Crystal record: RaCaScSbO6 (F-43m)

RaCaScSbO6 was derived from Ra2ScSbO6 (Fm-3m; itself a constructed crystal) by replacing 50% of the Ra by Ca in an ordered pattern.

VASP relaxed the cell in HSE06, with PBE PAW potentials (O, Ca_sv, Sc_sv, Sb_GW, Ra_sv), a 520 eV cutoff, Gaussian smearing of 0.02 eV, 25% exact exchange screened at 0.2 1/Å, and energies, forces and stresses corrected to twice the k-points along each axis by r2SCAN's change. A copy was also relaxed with r2SCAN (VASP) and the machine-learned potential PET-MAD-S 1.6.

Computing times, on virtual CPUs of a shared Intel Xeon server
Method | k-points | One run
HSE06 (VASP) | 4×4×4 | 18 min on 16 CPUs
r2SCAN (VASP) | 6×6×6 | 3.8 min on 1 CPU
r2SCAN-L (VASP) | 6×6×6 | 2.3 min on 1 CPU
revTPSS (VASP) | 6×6×6 | 3.4 min on 2 CPUs
Hartree-Fock (VASP) | 3×3×3 | 12 min on 4 CPUs
HSE06+BSE (VASP) | 5×5×5 | 17 min on 16 CPUs
PET-MAD-S 1.6 | n/a | under 1 s on 1 CPU
One run is the wall time to compute the 10-atom cell from scratch, at fixed geometry with those k-points, plus any analysis of its bands, orbitals and charges, which differs between methods. Semilocal runs correct the energies, forces and stresses of HSE06 (VASP) for a coarse k-mesh, and a single run's time leaves them out. The time of a method with +BSE in its name includes its semilocal bands and screening, but not the run whose gap it borrows.

Spin-orbit coupling is left out of the properties listed below, though the crystal holds Ra and Sb.

data_RaCaScSbO6
_symmetry_space_group_name_H-M 'F-43m'
_symmetry_Int_Tables_number 216
_cell_length_a 8.155
_cell_length_b 8.155
_cell_length_c 8.155
_cell_angle_alpha 90
_cell_angle_beta 90
_cell_angle_gamma 90
loop_
_atom_site_label
_atom_site_fract_x
_atom_site_fract_y
_atom_site_fract_z
O1 0 0 0.2569
Sc1 0 0 0
Sb1 0 0 0.5
Ca1 0.25 0.25 0.75
Ra1 0.25 0.25 0.25

At 0 K, PBEsol in the program VASP finds it unstable, with imaginary vibration at the zone centre (down to 151i cm⁻¹).

Property | HSE06 | r2SCAN | PET-MAD-S 1.6
Band gap (eV) | 5.39 | 4.27 | n/a
Formation energy (eV/atom) | −2.687 | −2.873 | n/a
Volume per atom (Å³) | 13.56 | 13.64 | 13.64
Harmonic-mean electron mass (m_e) | n/a | 0.574 | n/a

In HSE06 the gap is direct; the valence edge is mainly O p. Hartree-Fock typically makes a semiconductor's gap 5.9 eV too wide. Hartree-Fock in the program VASP disagrees on the band gap, giving 14.16 eV. RevTPSS in the program VASP disagrees on the harmonic-mean electron mass, giving 0.365 m_e. Excitons were added by the Bethe-Salpeter equation (HSE06+BSE, in VASP), on PBEsol bands moved rigidly to the gap of HSE06. The equation's k-mesh and limited bands can put its refractive index 5% off, or 10% near the absorption edge. HSE06's gap is often 1 to 3 eV too narrow in a wide-gap crystal, and about 1 eV in a thin film, which puts the excitons too low by as much, and an index up to 15% too high. In HSE06+BSE, the mean refractive index at 589 nm is 2.11.